Relaxed surfaces of NbCrGe (P-62m)

Miller indices refer to the conventional cell with roughly a = 6.7 Å, c = 3.3 Å. A slab's termination, or an adsorbate's site, needn't be the most stable one. Unless it was free, the lattice is the bulk crystal's, which may come from another functional.

A (11-21) slab (15 Cr, 15 Ge and 15 Nb atoms), relaxed in PBEsol with the first 13 atoms held:
45
Lattice="7.4717 0 0 -1.5148 7.3165 0 0 0 25.3939" pbc="T T F"
Ge 5.216 0.289 10.928
Ge -0.774 5.167 10.928
Cr 1.453 1.784 12.138
Ge 2.961 3.637 12.107
Nb 5.651 6.941 12.561
Cr 5.239 4.08 12.682
Cr 2.933 5.957 12.682
Nb 4.171 1.418 13.06
Nb 0.543 4.371 13.06
Ge 6.697 2.108 13.287
Ge 0.706 6.985 13.287
Cr 2.933 3.603 14.497
Ge 4.442 5.456 14.466
Ge 0.102 0.126 7.159
Cr 4.57 5.613 7.705
Cr 2.312 0.468 8.145
Cr -0.01 2.359 8.145
Nb 2.578 3.167 8.126
Ge 5.196 3.282 8.11
Ge 2.161 5.754 8.11
Nb 5.128 0.626 8.416
Nb -0.426 5.148 8.416
Cr 5.86 7.198 9.678
Ge 1.405 1.725 9.887
Nb 4.16 5.109 10.108
Cr 3.747 2.278 10.217
Cr 1.471 4.132 10.217
Nb 6.465 2.612 10.606
Nb 1.247 6.86 10.606
Nb 1.072 1.316 15.052
Cr 5.963 0.46 15.19
Cr -0.758 5.933 15.19
Nb 5.683 3.244 15.426
Nb 2.024 6.223 15.426
Ge 3.658 1.53 15.555
Ge 0.757 3.892 15.555
Cr 4.352 5.345 16.876
Cr 2.237 0.377 17.233
Cr -0.085 2.267 17.233
Nb 2.724 3.346 17.173
Ge 5.854 7.19 17.322
Nb 4.949 0.806 17.572
Nb -0.214 5.01 17.572
Ge 5.249 3.357 18.127
Ge 2.223 5.821 18.127

A (20-21) slab (30 Cr, 30 Ge and 30 Nb atoms), relaxed in PBEsol with the first 28 atoms held:
90
Lattice="9.4348 0 0 4.6903 12.5116 0 0 0 25.7029" pbc="T T F"
Ge 8.235 3.123 11.031
Ge 5.863 9.379 11.031
Nb 6.606 1.061 11.088
Nb 4.234 7.316 11.088
Cr 11.189 5.985 11.759
Cr 8.817 12.241 11.759
Nb 8.45 5.338 12.431
Nb 6.078 11.593 12.431
Ge 5.863 5.801 12.487
Ge 12.925 12.057 12.487
Cr 6.471 3.372 12.823
Cr 4.099 9.628 12.823
Cr 2.301 1.79 12.88
Ge 4.69 1.779 12.851
Nb 3.733 4.304 12.851
Cr 9.363 8.046 12.88
Ge 11.753 8.034 12.851
Nb 10.795 10.56 12.851
Ge 10.58 4.012 13.216
Ge 8.208 10.268 13.216
Nb 8.951 1.95 13.272
Nb 6.579 8.206 13.272
Cr 6.471 0.618 13.944
Cr 4.099 6.874 13.944
Nb 10.795 6.227 14.615
Nb 8.423 12.483 14.615
Ge 1.146 0.434 14.672
Ge 8.208 6.69 14.672
Cr 5.933 4.553 7.726
Ge 10.457 3.982 7.98
Ge 8.145 10.322 7.991
Ge 7.363 6.419 8.075
Ge 4.756 12.334 8.231
Nb 3.572 3.391 8.309
Nb 10.711 9.716 8.291
Ge 5.842 2.092 8.515
Cr 4.913 5.988 8.49
Cr 1.716 1.642 8.595
Cr 9.006 8.063 8.618
Ge 3.521 8.319 8.612
Nb 6.15 8.682 8.631
Nb 8.526 2.289 8.651
Cr 11.84 12.502 8.778
Nb 11.184 6.342 8.994
Nb 4.178 0.114 9.076
Cr 8.823 5.111 9.539
Cr 6.515 11.359 9.569
Nb 13.182 10.675 10.156
Nb 6.101 4.354 10.264
Ge 3.493 4.925 10.324
Ge 10.567 11.156 10.358
Cr 6.947 7.141 10.533
Cr 9.327 0.877 10.584
Cr 4.103 2.456 10.594
Cr 11.19 8.711 10.568
Ge 2.297 0.869 10.733
Nb 1.371 3.38 10.66
Ge 9.361 7.113 10.733
Nb 8.457 9.631 10.658
Ge 7.141 2.684 14.978
Nb 6.102 5.169 15.037
Ge 4.703 8.939 14.96
Cr 4.71 2.684 15.124
Cr 11.732 8.931 15.137
Cr 6.493 10.545 15.106
Nb 13.17 11.434 15.051
Cr 8.93 4.324 15.26
Nb 2.022 2.716 15.408
Ge 3.493 4.936 15.392
Ge 10.573 11.169 15.364
Nb 8.913 9.077 15.554
Cr 6.39 7.743 16.109
Cr 8.889 1.589 16.246
Nb 6.235 0.881 16.649
Nb 3.8 7.169 16.688
Cr 8.703 11.297 16.922
Cr 6.792 3.691 17.068
Cr 11.044 4.859 17.112
Nb 8.436 6.007 17.088
Ge 10.64 7.478 17.103
Cr 4.516 9.878 17.095
Nb 6.172 12.175 17.051
Ge 3.667 1.201 17.22
Nb 4.38 3.712 17.438
Nb 11.51 9.979 17.39
Ge 7.004 9.648 17.451
Ge 5.864 5.901 17.721
Ge 13.015 12.136 17.723
Cr 1.844 2.895 17.772
Ge 9.024 3.539 17.802

A (10-11) slab (12 Cr, 12 Ge and 12 Nb atoms), relaxed in PBEsol with the first 14 atoms held:
36
Lattice="6.6905 0 0 3.3452 6.6809 0 0 0 26.0407" pbc="T T F"
Cr 9.178 6.22 11.015
Ge 6.69 5.834 11.236
Nb 3.989 1.656 11.717
Ge 6.69 1.656 11.717
Ge 3.345 4.159 12.198
Cr 5.832 3.773 12.419
Nb 4.696 6.308 12.882
Cr 1.716 2.484 13.159
Nb 8.041 5.341 13.437
Cr 5.832 1.195 13.899
Ge 3.345 0.809 14.121
Nb 3.989 3.312 14.602
Ge 6.69 3.312 14.602
Ge 3.345 5.815 15.082
Cr 4.973 5.803 7.765
Nb 1.383 1.818 8.002
Ge 6.685 4.058 8.043
Cr 2.401 4.518 8.409
Ge 6.321 0.082 8.618
Nb 7.067 6.552 8.868
Ge 3.587 2.493 9.035
Cr 5.899 2.196 9.583
Nb 4.709 4.701 9.956
Cr 1.674 0.827 10.17
Nb 8.078 3.71 10.478
Cr 5.829 5.435 15.454
Nb 1.41 1.325 15.796
Cr 8.397 4.113 16.098
Nb 4.734 0.356 16.314
Cr 5.977 2.953 16.847
Ge 3.603 2.555 17.247
Nb 4.133 5.141 17.37
Ge 6.782 5.152 17.752
Cr 2.333 0.533 17.854
Ge 6.578 0.837 18.148
Nb 7.998 2.996 18.292

A (10-10) slab (9 Cr, 9 Ge and 9 Nb atoms), relaxed in PBEsol with the first 12 atoms held:
27
Lattice="3.3261 0 0 0 6.6905 0 0 0 31.7174" pbc="T T F"
Cr 1.663 0.858 12.739
Ge 1.663 3.345 13.184
Nb 0 5.34 13.592
Nb 0 1.995 14.708
Ge 1.663 0 15.116
Cr 1.663 4.203 15.56
Cr 1.663 1.629 17.047
Ge 0 3.345 17.047
Nb 0 6.046 17.047
Cr 1.663 4.203 18.533
Ge 1.663 0 18.978
Nb 0 1.995 19.386
Ge 1.663 6.529 7.286
Nb 0 1.72 8.058
Nb 0 5.352 9.005
Ge 1.663 3.337 9.23
Cr 1.663 0.825 9.734
Nb 0 2.712 11.25
Cr 1.663 4.961 11.195
Ge 0 6.689 11.293
Nb 0 5.422 20.606
Ge 1.663 3.373 20.777
Cr 1.663 0.88 21.63
Nb 0 2.892 22.674
Cr 1.663 4.852 22.722
Ge 0 6.382 23.338
Cr 1.663 1.284 23.692
